Relaxed crystal structures

YMoN2 (P-1), relaxed in r2SCAN:
{"group": "P-1", "cell": {"a": 6.374, "b": 6.485, "c": 5.684, "alpha": 72.35, "beta": 90.04, "gamma": 119.68}, "sites": [["Y", "2i", 0.5049, 0.2612, 0.4723], ["Y", "2i", 0.0069, 0.2633, 0.4749], ["Mo", "2i", 0.2126, 0.2152, -0.0067], ["Mo", "2i", 0.2535, 0.7955, 0.0052], ["N", "2i", 0.8719, 0.9877, 0.2555], ["N", "2i", 0.3744, 0.0043, 0.2381], ["N", "2i", 0.3891, 0.5328, 0.2097], ["N", "2i", 0.8871, 0.5204, 0.222]]}
